Relaxed structures from a DFT study of the reaction Al-O + NH3 → Al-NH2 + H-O of one molecule with one Al-O bond in amorphous Al2O3

They can include metastable forms, forms that only their symmetry keeps from distorting, and reference structures, such as a clean host or a free molecule. Many lattices were held, and may come from another functional. Learned potentials proposed many of the starting structures, and made any amorphous part.

A cell of the film with the gas or its products, at a minimum along the reaction's path (44 Al, 3 H, 1 N and 66 O atoms), relaxed in r2SCAN+rVV10:
114
Lattice="10.3617 -0.0377 0.2703 -0.0327 10.7038 -0.0019 0.276 0.0016 10.5799" pbc="T T T"
Al 4.678 2.196 0.522
Al 5.435 4.843 0.493
O 5.281 0.514 0.609
O 3.879 3.884 0.649
O 2.351 10.154 0.568
Al 1.844 7.445 0.76
O 9.867 9.826 0.828
H 7.655 9.991 0.843
O 9.509 5.303 0.946
Al 7.863 6.009 0.953
Al 4.475 7.778 1.113
O 1.91 5.847 1.48
O 6.836 4.539 1.64
O 4.959 6.168 1.568
Al 2.254 4.09 1.738
O 0.299 7.69 1.712
H 6.843 8.817 1.684
N 7.187 9.774 1.722
O 10.143 1.424 1.878
O 7.392 1.674 2.009
O 2.439 2.086 2.106
Al 0.201 5.858 2.106
O 2.906 8.256 2.117
Al 2.766 10.046 2.196
Al 6.014 0.47 2.288
O 5.205 2.402 2.29
O 7.53 7.026 2.381
H 7.926 9.682 2.417
Al 10.235 9.257 2.522
O 0.665 4.21 2.75
Al 1.022 1.414 2.827
Al 6.798 3.259 2.842
O 4.171 0.181 2.899
O 5.152 8.269 2.854
Al 8.815 1.745 2.958
O 1.183 10.339 2.966
Al 5.888 6.588 3.13
Al 3.756 2.299 3.264
O 3.252 4.022 3.369
O 8.553 3.372 3.521
O 8.992 8.927 3.749
Al 3.582 7.836 3.812
O 9.752 6.17 4.014
O 6.408 0.07 4.066
Al 8.24 7.291 4.077
O 8.95 0.652 4.297
O 4.514 6.369 4.27
O 0.496 2.134 4.368
O 2.157 6.81 4.412
Al 10.09 3.803 4.495
O 7.084 5.967 4.482
O 6.169 3.421 4.588
Al 3.163 5.275 4.565
Al 4.717 10.602 4.641
O 3.332 9.359 4.792
O 4.109 1.673 4.883
Al 7.846 10.011 4.858
Al 0.568 6.478 5.044
O 7.166 8.388 5.31
Al 7.223 4.578 5.474
O 1.047 4.812 5.59
Al 9.968 0.834 5.791
Al 4.865 3.028 5.76
O 8.883 4.061 5.938
O 3.803 4.461 6.026
O 0.756 10.269 5.96
Al 2.494 9.909 6.251
O 10.138 7.416 6.441
O 5.188 10.035 6.351
O 8.488 10.58 6.547
Al 6.056 8.423 6.702
O 6.232 4.708 6.948
Al 0.278 8.847 6.993
O 2.939 0.706 7.112
O 10.341 1.984 7.199
O 5.289 2.242 7.28
Al 1.56 4.737 7.318
Al 4.515 5.546 7.345
O 4.916 7.249 7.316
O 2.061 8.673 7.428
Al 9.339 3.444 7.525
Al 4.87 0.535 7.631
Al 1.556 1.686 7.698
O 2.668 5.978 7.865
O 2.273 3.26 7.98
O 7.171 8.544 8.13
O 7.857 2.97 8.278
Al 6.117 3.498 8.306
Al 8.112 10.188 8.267
O 10.365 4.515 8.546
O 6.464 0.254 8.579
Al 2.693 7.558 8.694
O 9.704 9.256 8.651
O 4.633 4.476 8.819
O 4.094 10.141 8.921
O 1.21 0.884 9.263
Al 3.208 3.586 9.547
Al 7.077 7.507 9.554
O 1.206 7.662 9.749
Al 2.846 0.35 9.752
O 8.581 0.501 9.787
O 3.737 1.881 9.8
Al 7.91 2.147 9.869
Al 5.577 10.098 9.869
O 6.309 2.956 10.143
O 6.865 5.82 10.06
Al 10.044 8.476 10.23
O 3.596 7.481 10.264
O 9.516 2.66 10.405
Al 10.459 4.133 10.367
O 8.608 7.503 10.434
O 5.945 8.515 10.524
O 1.747 3.821 10.552
Al 10.158 0.858 10.714

A cell of the film with the gas or its products, at a minimum along the reaction's path (44 Al, 3 H, 1 N and 66 O atoms), relaxed in r2SCAN+rVV10:
114
Lattice="10.3617 -0.0377 0.2703 -0.0327 10.7038 -0.0019 0.276 0.0016 10.5799" pbc="T T T"
Al 5.381 4.912 0.472
Al 4.755 2.2 0.62
O 10.133 9.853 0.614
O 2.59 10.095 0.553
O 5.437 0.489 0.704
O 3.897 3.894 0.697
Al 1.764 7.454 0.757
H 7.945 9.933 0.77
O 9.464 5.283 0.935
Al 7.915 6.135 0.918
Al 4.4 7.886 1.008
O 4.896 6.304 1.449
O 1.872 5.869 1.502
O 0.175 7.72 1.665
O 10.108 1.453 1.808
Al 2.237 4.082 1.756
N 7.816 9.825 1.776
O 6.605 4.708 1.897
H 7.488 8.854 1.877
O 7.457 1.837 1.958
O 2.384 2.141 2.028
Al 0.162 5.87 2.105
Al 6.482 0.379 2.156
O 2.905 8.216 2.162
Al 2.589 9.982 2.231
O 5.204 2.38 2.371
O 7.544 7.056 2.393
Al 9.841 9.32 2.38
Al 1.002 1.391 2.735
O 0.636 4.212 2.72
O 5.182 8.323 2.833
O 0.974 10.313 2.839
Al 6.745 3.268 2.925
O 3.797 0.26 3.046
Al 8.864 1.83 2.961
Al 5.964 6.265 2.977
H 5.81 8.976 3.193
Al 3.699 2.172 3.252
O 3.214 3.941 3.406
O 8.527 3.436 3.539
Al 3.574 7.78 3.832
O 9.041 8.84 3.933
O 6.283 10.562 3.875
O 9.757 6.118 4.039
O 4.533 6.294 4.077
Al 8.223 7.258 4.136
O 8.81 0.685 4.278
O 0.414 2.107 4.269
Al 10.079 3.84 4.483
Al 3.187 5.231 4.548
O 7.097 5.911 4.476
O 2.198 6.774 4.48
Al 4.654 10.658 4.617
O 6.208 3.402 4.682
Al 7.85 9.942 4.818
O 4.154 1.701 4.926
O 3.414 9.258 4.872
Al 0.585 6.442 5.054
O 7.078 8.36 5.298
Al 7.253 4.576 5.537
O 1.077 4.767 5.579
Al 9.946 0.814 5.727
Al 4.865 3.048 5.785
O 0.762 10.246 5.876
O 8.912 4.059 5.963
O 3.86 4.511 6.036
Al 2.487 9.886 6.244
O 5.279 10.139 6.313
O 10.139 7.341 6.471
O 8.491 10.551 6.509
Al 6.022 8.479 6.706
Al 0.251 8.839 6.909
O 6.278 4.784 7.019
O 2.962 0.694 7.058
O 10.384 1.961 7.158
O 5.28 2.316 7.334
Al 1.607 4.715 7.305
O 4.888 7.296 7.308
Al 4.542 5.583 7.377
O 2.023 8.678 7.429
Al 9.382 3.419 7.53
Al 4.912 0.587 7.612
Al 1.61 1.691 7.663
O 2.697 5.967 7.854
O 2.353 3.252 7.977
O 7.139 8.593 8.136
Al 8.128 10.215 8.24
O 7.875 2.98 8.271
Al 6.153 3.544 8.347
O 10.414 4.508 8.522
O 6.509 0.339 8.591
O 9.698 9.261 8.566
Al 2.642 7.539 8.668
O 4.683 4.543 8.902
O 4.16 10.2 8.89
O 1.311 0.93 9.246
Al 3.256 3.578 9.587
Al 7.078 7.558 9.562
O 1.159 7.541 9.7
Al 2.915 0.368 9.776
O 8.636 0.517 9.751
O 3.834 1.884 9.869
Al 7.947 2.154 9.855
Al 5.626 10.162 9.871
O 6.927 5.852 10.119
Al 10.095 8.497 10.124
O 6.373 3.005 10.21
O 3.526 7.544 10.233
O 9.569 2.675 10.326
Al 10.487 4.157 10.341
O 8.626 7.583 10.412
O 1.774 3.865 10.532
O 5.964 8.576 10.534
Al 10.225 0.875 10.645

A cell of the film after the reaction (44 Al, 3 H, 1 N and 66 O atoms), relaxed in r2SCAN+rVV10:
114
Lattice="10.3617 -0.0377 0.2703 -0.0327 10.7038 -0.0019 0.276 0.0016 10.5799" pbc="T T T"
Al 5.4 4.91 0.476
Al 4.759 2.201 0.634
O 10.145 9.867 0.622
O 2.605 10.106 0.554
O 5.433 0.487 0.702
O 3.909 3.907 0.706
Al 1.766 7.458 0.763
H 7.95 9.997 0.779
Al 7.95 6.202 0.904
O 9.463 5.297 0.955
Al 4.42 7.891 1.016
O 1.872 5.874 1.507
O 4.946 6.314 1.477
O 0.16 7.72 1.652
O 10.148 1.462 1.809
Al 2.249 4.096 1.77
H 7.529 8.845 1.82
N 7.818 9.83 1.779
O 7.459 1.797 1.929
O 6.593 4.646 1.934
O 2.387 2.186 2.051
Al 0.17 5.875 2.125
Al 6.446 0.343 2.178
O 2.864 8.212 2.161
Al 2.608 9.99 2.23
O 5.212 2.36 2.385
O 7.483 7.063 2.409
Al 9.862 9.327 2.39
O 5.054 8.627 2.686
Al 1.025 1.39 2.757
O 0.651 4.225 2.751
O 0.99 10.312 2.839
Al 8.869 1.788 2.925
Al 6.76 3.2 2.945
Al 6.027 6.08 2.987
H 5.981 8.614 2.961
O 3.77 0.307 3.062
Al 3.703 2.195 3.272
O 3.279 3.995 3.399
O 8.549 3.381 3.545
Al 3.586 7.832 3.801
O 6.361 -0.019 3.934
O 9.04 8.837 3.927
O 9.772 6.154 4.043
O 4.622 6.405 4.06
Al 8.227 7.262 4.154
O 8.895 0.663 4.253
O 0.486 2.1 4.31
Al 10.111 3.794 4.509
Al 3.295 5.288 4.532
O 7.151 5.864 4.484
O 2.251 6.769 4.485
Al 4.675 10.663 4.598
O 6.223 3.394 4.696
Al 7.858 9.967 4.803
O 4.152 1.715 4.944
O 3.419 9.276 4.864
Al 0.622 6.433 5.05
O 7.064 8.365 5.259
Al 7.283 4.543 5.565
O 1.063 4.764 5.605
Al 9.982 0.807 5.731
Al 4.878 3.046 5.8
O 0.789 10.241 5.883
O 8.929 4.011 5.975
O 3.921 4.549 6.021
Al 2.517 9.899 6.251
O 5.271 10.128 6.314
O 10.189 7.335 6.478
O 8.498 10.568 6.495
Al 6.035 8.482 6.693
Al 0.291 8.835 6.915
O 6.315 4.783 7.043
O 2.979 0.707 7.071
O 10.401 1.949 7.179
O 5.296 2.317 7.348
Al 1.602 4.734 7.32
O 4.923 7.296 7.326
Al 4.568 5.588 7.396
O 2.061 8.686 7.436
Al 4.925 0.584 7.612
Al 9.396 3.399 7.555
Al 1.633 1.707 7.67
O 2.717 5.971 7.862
O 2.374 3.273 7.976
O 7.183 8.583 8.1
Al 8.147 10.224 8.23
O 7.89 2.97 8.302
Al 6.174 3.538 8.364
O 10.416 4.509 8.543
O 6.522 0.32 8.586
O 9.725 9.278 8.558
Al 2.664 7.544 8.678
O 4.707 4.551 8.917
O 4.168 10.207 8.894
O 1.328 0.946 9.252
Al 7.091 7.56 9.531
Al 3.268 3.592 9.597
O 1.173 7.556 9.7
Al 2.93 0.38 9.779
O 8.652 0.523 9.753
O 3.841 1.899 9.88
Al 7.958 2.156 9.899
Al 5.633 10.161 9.873
O 6.96 5.858 10.141
Al 10.116 8.523 10.121
O 6.381 3.013 10.23
O 3.54 7.532 10.249
O 9.58 2.682 10.353
Al 10.493 4.165 10.361
O 8.637 7.618 10.402
O 1.783 3.88 10.538
O 5.973 8.562 10.497
Al 10.246 0.886 10.647

A cell of the film with the gas or its products, at a minimum along the reaction's path (44 Al, 3 H, 1 N and 66 O atoms), relaxed in r2SCAN+rVV10:
114
Lattice="10.3617 -0.0377 0.2703 -0.0327 10.7038 -0.0019 0.276 0.0016 10.5799" pbc="T T T"
Al 4.94 2.058 0.423
Al 5.395 4.972 0.422
O 2.34 10.046 0.466
O 5.207 0.272 0.595
O 4.029 3.813 0.598
Al 1.926 7.418 0.723
O 9.855 9.72 0.668
Al 7.924 5.972 0.846
Al 4.595 7.909 0.934
O 9.558 5.243 0.957
O 6.817 4.56 1.478
O 1.995 5.802 1.467
O 5.01 6.313 1.509
O 7.532 0.425 1.67
Al 2.31 4.008 1.71
O 0.41 7.668 1.697
O 10.14 1.259 1.799
O 2.451 2.052 2.101
Al 0.265 5.845 2.065
O 3.031 8.259 2.131
Al 2.759 10.053 2.1
O 5.426 2.325 2.173
O 7.66 7.038 2.244
Al 5.974 10.433 2.192
O 5.534 8.66 2.335
Al 10.187 9.239 2.375
Al 8.594 1.284 2.654
O 0.647 4.152 2.675
Al 0.994 1.348 2.759
Al 6.68 3.42 2.782
O 4.139 0.186 2.869
Al 5.985 6.912 2.946
O 1.181 10.271 2.877
O 8.369 2.991 3.048
Al 3.905 2.171 3.11
O 3.438 3.988 3.243
O 8.998 8.913 3.631
O 9.77 6.113 3.936
Al 3.229 7.846 3.863
Al 8.33 7.269 3.951
O 6.367 10.591 3.996
Al 9.801 3.494 4.077
O 4.559 6.713 4.052
O 8.926 0.658 4.25
O 0.476 2.112 4.259
O 7.067 5.981 4.297
Al 3.491 5.307 4.356
O 2.151 6.536 4.422
O 6.095 3.52 4.483
Al 4.722 10.62 4.599
Al 7.912 9.939 4.742
O 4.165 1.672 4.804
O 3.283 9.365 4.757
Al 0.522 6.285 5.047
O 7.177 8.323 5.199
Al 7.164 4.637 5.36
O 8.776 3.898 5.508
Al 9.96 0.921 5.747
Al 4.851 3.038 5.692
O 3.87 4.546 5.899
O 0.826 10.4 5.934
O 0.698 4.846 6.046
O 10.197 7.585 6.113
Al 2.543 9.987 6.253
O 5.148 10.027 6.285
O 8.565 10.491 6.434
Al 6.062 8.422 6.587
Al 0.312 8.92 6.82
O 6.228 4.744 6.856
H 8.974 6.613 6.985
O 2.998 0.78 7.082
O 10.378 2.132 7.098
O 5.364 2.257 7.179
Al 9.496 3.884 7.228
O 4.94 7.246 7.217
Al 4.535 5.546 7.333
O 2.079 8.68 7.34
Al 1.614 4.758 7.541
N 8.67 5.797 7.541
Al 4.89 0.561 7.567
Al 1.545 1.745 7.642
H 7.651 5.754 7.583
O 2.78 5.995 7.902
O 2.416 3.254 7.981
O 7.232 8.497 7.965
O 8.026 3.169 8.065
Al 8.166 10.116 8.12
Al 6.232 3.486 8.214
O 6.507 0.217 8.441
H 9.033 5.962 8.481
O 9.735 9.112 8.509
Al 2.757 7.617 8.639
O 4.734 4.445 8.792
O 10.504 4.45 8.764
O 4.119 10.095 8.823
O 1.261 0.884 9.202
O 8.761 0.514 9.421
Al 7.172 7.48 9.409
Al 8.119 2.144 9.5
Al 3.335 3.494 9.558
Al 2.89 0.321 9.694
O 1.285 7.61 9.701
Al 5.645 10.067 9.72
O 3.873 1.798 9.779
O 6.476 2.715 9.922
O 6.854 5.819 9.942
Al 10.102 8.396 10.087
O 8.72 7.343 10.249
O 3.666 7.527 10.217
O 6.077 8.503 10.312
O 9.511 2.569 10.471
Al 10.525 3.988 10.473
Al 10.137 0.752 10.613
O 1.855 3.712 10.582

A cell of the film with the gas or its products, at a minimum along the reaction's path (44 Al, 3 H, 1 N and 66 O atoms), relaxed in r2SCAN+rVV10:
114
Lattice="10.3617 -0.0377 0.2703 -0.0327 10.7038 -0.0019 0.276 0.0016 10.5799" pbc="T T T"
Al 4.963 2.013 0.396
O 5.266 0.224 0.528
Al 5.42 4.939 0.496
O 2.386 10.009 0.453
O 4.014 3.808 0.595
O 9.889 9.738 0.698
Al 1.935 7.416 0.75
Al 7.905 6.001 0.869
Al 4.646 7.877 0.894
O 9.539 5.237 0.964
O 1.988 5.791 1.477
O 4.984 6.29 1.549
O 6.82 4.56 1.574
O 7.544 0.442 1.662
Al 2.311 4.005 1.692
O 0.409 7.651 1.725
O 10.154 1.32 1.78
O 2.45 2.059 2.076
Al 0.257 5.829 2.066
Al 2.766 10.025 2.094
O 5.428 2.3 2.157
O 3.017 8.241 2.151
Al 5.987 10.413 2.155
O 7.646 7.028 2.299
O 5.532 8.65 2.322
Al 10.185 9.217 2.401
Al 8.617 1.283 2.645
Al 0.999 1.361 2.745
O 0.65 4.137 2.681
O 4.146 0.179 2.842
Al 6.68 3.377 2.813
O 1.183 10.283 2.86
Al 5.969 6.9 2.963
Al 3.902 2.159 3.083
O 8.37 2.968 3.118
O 3.445 3.975 3.243
O 9.018 8.861 3.676
Al 3.218 7.832 3.872
O 9.758 6.064 3.958
Al 8.32 7.233 3.983
O 6.382 10.575 3.977
Al 9.812 3.509 4.103
O 4.552 6.711 4.077
O 8.987 0.586 4.2
O 0.478 2.104 4.268
Al 3.489 5.3 4.35
O 7.054 5.977 4.351
O 2.14 6.517 4.439
O 6.096 3.49 4.509
Al 4.733 10.62 4.578
Al 7.918 9.918 4.737
O 4.146 1.66 4.782
O 3.314 9.352 4.762
Al 0.513 6.235 5.065
O 7.183 8.329 5.263
Al 7.152 4.618 5.38
O 8.782 3.915 5.579
Al 10.016 0.829 5.698
Al 4.813 3.024 5.674
O 3.879 4.548 5.896
O 0.869 10.327 5.916
O 0.686 4.761 6.027
O 10.222 7.505 6.197
Al 2.603 9.97 6.275
O 5.149 10.087 6.29
O 8.585 10.515 6.41
Al 6.027 8.478 6.613
O 6.26 4.776 6.886
Al 0.366 8.871 6.851
O 3.02 0.778 7.102
O 10.42 2.011 7.101
O 5.349 2.307 7.169
Al 9.569 3.613 7.212
H 8.761 6.956 7.154
O 4.948 7.252 7.222
Al 4.529 5.556 7.327
H 7.563 5.782 7.443
O 2.122 8.685 7.381
Al 1.574 4.774 7.544
Al 4.933 0.617 7.598
Al 1.589 1.708 7.677
O 2.751 6.001 7.884
N 8.263 6.404 7.865
O 8.034 3.145 8.05
O 2.357 3.266 7.996
O 7.062 8.755 8.056
Al 8.198 10.173 8.101
Al 6.228 3.518 8.227
H 8.964 5.837 8.352
O 6.568 0.434 8.489
O 9.719 9.078 8.495
O 10.387 4.488 8.694
Al 2.757 7.598 8.671
O 4.703 4.444 8.762
O 4.218 10.087 8.805
O 1.311 0.851 9.223
Al 7.284 7.385 9.283
O 8.82 0.492 9.428
Al 8.066 2.08 9.488
Al 3.33 3.501 9.559
Al 5.793 9.981 9.64
Al 2.964 0.278 9.686
O 1.281 7.614 9.724
O 3.888 1.798 9.755
O 6.48 2.782 9.948
O 6.875 5.777 10.033
Al 10.093 8.41 10.113
O 3.667 7.499 10.228
O 6.134 8.402 10.287
O 9.497 2.566 10.414
Al 10.476 4.004 10.444
O 8.715 7.399 10.355
O 1.822 3.742 10.546
Al 10.177 0.764 10.617

A cell of the film after the reaction (44 Al, 3 H, 1 N and 66 O atoms), relaxed in r2SCAN+rVV10:
114
Lattice="10.3617 -0.0377 0.2703 -0.0327 10.7038 -0.0019 0.276 0.0016 10.5799" pbc="T T T"
O 1.573 3.709 0.049
Al 5.383 4.981 0.428
Al 4.933 2.067 0.452
O 2.337 10.053 0.484
O 5.185 0.275 0.612
O 4.024 3.819 0.616
Al 1.923 7.429 0.74
O 9.846 9.712 0.662
Al 7.902 5.988 0.848
Al 4.597 7.915 0.937
O 9.539 5.266 1.003
O 6.812 4.588 1.471
O 1.985 5.813 1.479
O 4.997 6.32 1.512
O 7.537 0.34 1.633
Al 2.324 4.022 1.741
O 0.404 7.677 1.702
O 10.143 1.261 1.762
O 2.475 2.067 2.118
Al 0.262 5.872 2.102
O 3.021 8.259 2.145
Al 2.775 10.053 2.117
O 5.447 2.347 2.19
O 7.646 7.087 2.213
Al 5.964 10.427 2.202
O 5.512 8.665 2.342
Al 10.185 9.245 2.373
Al 8.57 1.243 2.603
Al 1.014 1.332 2.721
O 0.635 4.161 2.665
Al 6.691 3.473 2.814
O 4.135 0.209 2.899
O 8.372 2.957 2.9
O 1.182 10.267 2.869
Al 5.973 6.906 2.958
Al 3.931 2.207 3.15
O 3.437 4.013 3.247
O 9.007 8.933 3.635
O 9.75 6.153 3.95
Al 8.307 7.301 3.935
Al 3.208 7.85 3.882
Al 9.776 3.395 3.968
O 6.373 10.608 3.993
O 4.536 6.718 4.067
O 8.922 0.676 4.219
O 0.506 2.083 4.224
O 7.048 6.025 4.263
Al 3.476 5.31 4.378
O 2.123 6.531 4.435
O 6.151 3.645 4.487
Al 4.736 10.668 4.62
Al 7.912 9.961 4.737
O 4.264 1.742 4.835
O 3.267 9.381 4.759
Al 0.49 6.29 5.06
O 7.184 8.351 5.186
O 8.746 3.689 5.354
Al 7.28 4.808 5.499
Al 9.95 0.94 5.719
Al 4.98 3.147 5.748
O 3.725 4.53 5.936
O 0.817 10.434 5.963
O 0.62 4.83 6.065
O 10.24 7.583 6.178
Al 2.54 10.004 6.252
O 5.143 10.006 6.287
O 8.56 10.523 6.425
Al 6.081 8.401 6.574
O 6.027 4.559 6.784
Al 0.32 8.943 6.847
H 8.892 6.472 6.858
Al 9.385 3.843 7.026
N 8.404 5.578 6.986
O 2.99 0.796 7.082
O 10.358 2.166 7.09
O 5.334 2.212 7.223
O 4.997 7.197 7.211
Al 4.5 5.527 7.335
O 2.087 8.719 7.37
Al 1.656 4.784 7.46
Al 4.886 0.535 7.567
Al 1.516 1.721 7.63
H 7.779 5.69 7.781
O 2.764 6.036 7.893
O 7.255 8.491 7.946
O 7.998 3.17 8.038
O 2.262 3.274 8.07
Al 8.161 10.124 8.111
Al 6.178 3.446 8.234
O 6.509 0.196 8.447
O 9.732 9.143 8.524
Al 2.74 7.643 8.658
O 4.676 4.434 8.809
O 4.12 10.099 8.839
O 10.51 4.766 8.884
H 10.015 5.609 8.89
O 1.259 0.853 9.188
O 8.758 0.533 9.413
Al 7.16 7.468 9.376
Al 8.121 2.161 9.476
Al 3.305 3.491 9.593
Al 2.89 0.321 9.706
O 1.267 7.601 9.71
Al 5.65 10.072 9.738
O 3.851 1.807 9.808
O 6.476 2.708 9.934
O 6.822 5.813 9.911
Al 10.085 8.394 10.085
O 8.735 7.284 10.179
O 3.655 7.547 10.224
O 6.087 8.498 10.308
O 9.559 2.601 10.38
Al 10.145 0.736 10.584
Al 10.535 4.004 10.594

A cell of the film after the reaction (44 Al, 3 H, 1 N and 66 O atoms), relaxed in r2SCAN+rVV10:
114
Lattice="10.3617 -0.0377 0.2703 -0.0327 10.7038 -0.0019 0.276 0.0016 10.5799" pbc="T T T"
O 1.492 3.809 0.05
Al 4.888 2.109 0.483
Al 5.351 5.02 0.474
O 2.311 10.099 0.54
O 5.21 0.337 0.625
O 3.976 3.874 0.642
O 9.806 9.788 0.697
Al 1.87 7.462 0.795
Al 7.891 5.998 0.903
O 9.519 5.292 1.03
Al 4.525 7.962 0.976
O 6.779 4.613 1.516
O 1.94 5.854 1.527
O 4.951 6.365 1.537
O 7.491 0.434 1.763
O 10.081 1.33 1.84
Al 2.25 4.066 1.761
O 0.363 7.726 1.762
O 2.414 2.133 2.128
Al 0.218 5.899 2.139
O 2.98 8.279 2.137
O 5.405 2.407 2.219
Al 2.722 10.078 2.187
O 7.582 7.092 2.259
Al 5.919 10.47 2.259
O 5.47 8.702 2.378
Al 10.155 9.314 2.389
Al 8.544 1.332 2.711
Al 0.97 1.401 2.769
O 0.604 4.22 2.767
O 4.11 0.272 2.883
Al 6.659 3.503 2.858
O 1.124 10.337 2.894
Al 5.909 6.942 2.991
Al 3.874 2.269 3.149
O 8.349 3.045 3.053
O 3.404 4.061 3.241
O 8.952 9.015 3.61
Al 8.291 7.356 3.903
Al 3.125 7.863 3.872
O 9.701 6.209 3.994
Al 9.764 3.474 4.115
O 4.469 6.751 4.09
O 6.29 10.579 4.106
O 8.869 0.745 4.319
O 0.477 2.125 4.297
O 6.976 6.081 4.332
Al 3.411 5.337 4.381
O 2.064 6.544 4.439
O 6.144 3.643 4.543
Al 4.65 -0.007 4.624
O 3.096 9.412 4.636
O 4.164 1.796 4.83
Al 7.883 10.009 4.792
Al 0.452 6.318 5.102
O 7.334 8.347 5.223
O 8.762 3.834 5.548
Al 7.234 4.811 5.527
Al 9.987 0.906 5.77
Al 4.919 3.143 5.751
O 3.715 4.546 5.913
O 0.874 10.436 5.961
O 0.602 4.863 6.091
O 10.257 7.578 6.307
Al 2.677 10.085 6.307
O 4.588 10.157 6.306
O 8.579 10.509 6.474
Al 6.9 7.552 6.665
O 5.987 4.605 6.828
H 4.615 7.919 6.82
N 8.005 6.062 6.927
H 8.921 6.547 6.92
Al 0.373 9.001 6.883
O 5.15 7.123 7.017
O 10.331 2.118 7.162
O 5.285 2.259 7.249
Al 9.503 3.749 7.217
O 2.864 0.899 7.274
Al 4.401 5.453 7.335
O 2.139 8.765 7.415
Al 4.766 0.602 7.628
Al 1.498 4.895 7.597
Al 1.475 1.834 7.772
H 7.888 5.66 7.86
O 2.747 6.127 7.872
O 7.963 3.272 8.096
O 2.273 3.397 8.092
O 7.31 8.473 8.095
Al 8.128 10.162 8.147
Al 6.13 3.486 8.261
O 6.437 0.176 8.39
O 9.76 9.224 8.559
O 10.321 4.597 8.753
Al 2.607 7.689 8.751
O 4.642 4.497 8.851
O 4.056 10.15 8.92
O 1.18 0.982 9.327
O 8.659 0.581 9.474
Al 8.062 2.228 9.533
Al 3.255 3.552 9.64
Al 7.169 7.541 9.57
Al 5.603 10.125 9.749
Al 2.819 0.383 9.757
O 1.187 7.621 9.781
O 3.8 1.864 9.856
O 6.413 2.759 9.95
O 6.816 5.863 9.978
Al 10.041 8.469 10.125
O 3.594 7.558 10.244
O 8.704 7.395 10.354
O 6.001 8.553 10.353
O 9.456 2.65 10.485
Al 10.443 4.086 10.481
Al 10.056 0.82 10.668

A cell of the film with the gas or its products, at a minimum along the reaction's path (44 Al, 3 H, 1 N and 66 O atoms), relaxed in r2SCAN+rVV10:
114
Lattice="10.3617 -0.0377 0.2703 -0.0327 10.7038 -0.0019 0.276 0.0016 10.5799" pbc="T T T"
Al 5.359 5.079 0.41
O 5.17 0.498 0.517
O 2.522 9.928 0.54
Al 4.768 2.248 0.563
O 3.923 3.985 0.743
Al 1.854 7.408 0.743
Al 4.453 8.099 0.72
O 9.825 9.777 0.734
O 9.477 5.313 0.949
Al 7.816 6.022 0.904
O 6.797 4.562 1.415
O 5.068 6.586 1.392
O 7.446 0.875 1.548
O 1.924 5.824 1.54
O 0.344 7.696 1.67
O 10.093 1.408 1.78
Al 2.211 4.038 1.766
O 5.552 9.044 1.877
Al 5.942 0.091 2.109
O 2.398 2.076 2.06
Al 0.192 5.873 2.083
O 3.029 8.201 2.195
Al 2.737 9.974 2.231
O 5.331 2.412 2.324
Al 10.143 9.243 2.416
O 7.579 6.977 2.482
Al 0.944 1.38 2.733
Al 8.559 1.515 2.654
O 0.57 4.182 2.749
Al 5.945 7.557 2.697
H 4.878 5.507 2.837
O 1.118 10.315 2.836
O 4.078 0.259 2.87
Al 6.573 3.623 2.965
Al 3.786 2.157 3.205
O 8.352 3.184 3.198
O 3.141 3.88 3.443
N 5.472 5.073 3.536
O 9.007 8.909 3.686
H 6.238 5.691 3.91
Al 3.341 7.834 3.938
O 6.343 10.609 3.893
O 9.878 6.24 3.975
O 8.912 0.687 4.161
Al 9.816 3.511 4.237
Al 8.318 7.259 4.18
O 4.999 7.579 4.151
O 0.492 2.077 4.308
H 4.937 4.958 4.384
O 2.294 6.551 4.501
Al 4.701 10.573 4.573
O 3.14 9.455 4.672
Al 7.876 9.992 4.697
Al 2.697 4.815 4.805
O 4.194 1.649 4.865
O 6.416 3.233 4.874
O 7.504 5.897 4.904
Al 0.584 6.345 5.067
O 7.236 8.402 5.195
Al 9.958 0.792 5.698
Al 4.957 2.939 5.793
Al 7.35 4.471 5.755
O 1.173 4.755 5.753
O 9.02 3.814 5.861
O 0.697 10.18 5.85
O 3.961 4.455 5.971
Al 2.426 9.95 6.196
O 5.115 9.972 6.239
O 8.488 10.577 6.397
O 10.207 7.275 6.48
Al 6.038 8.323 6.487
Al 0.274 8.786 6.914
O 2.904 0.74 6.986
O 6.264 4.716 7.115
O 10.413 1.866 7.187
O 4.901 7.21 7.209
O 5.201 2.243 7.366
Al 4.553 5.523 7.395
O 2.061 8.67 7.356
Al 4.838 0.505 7.503
Al 9.396 3.276 7.516
Al 1.502 4.737 7.508
Al 1.595 1.659 7.744
O 2.679 5.949 7.882
O 7.264 8.458 7.854
O 2.285 3.255 8.041
Al 8.119 10.116 8.086
O 7.858 2.897 8.192
O 6.492 0.226 8.374
Al 6.116 3.458 8.377
O 10.297 4.442 8.584
Al 2.606 7.553 8.631
O 9.697 9.164 8.554
O 4.618 4.492 8.913
O 4.064 10.291 8.855
O 1.264 0.848 9.312
Al 7.11 7.496 9.323
O 8.658 0.449 9.519
Al 3.196 3.604 9.624
O 1.152 7.591 9.709
Al 5.616 10.21 9.701
Al 7.893 2.009 9.78
Al 2.895 0.381 9.882
O 6.827 5.846 9.891
O 3.683 1.948 9.979
O 5.894 8.551 10.028
O 6.331 2.817 10.065
O 3.525 7.466 10.165
Al 9.993 8.436 10.15
O 9.456 2.597 10.373
Al 10.38 4.07 10.422
O 8.54 7.497 10.404
Al 10.085 0.779 10.636
O 1.705 3.852 10.582
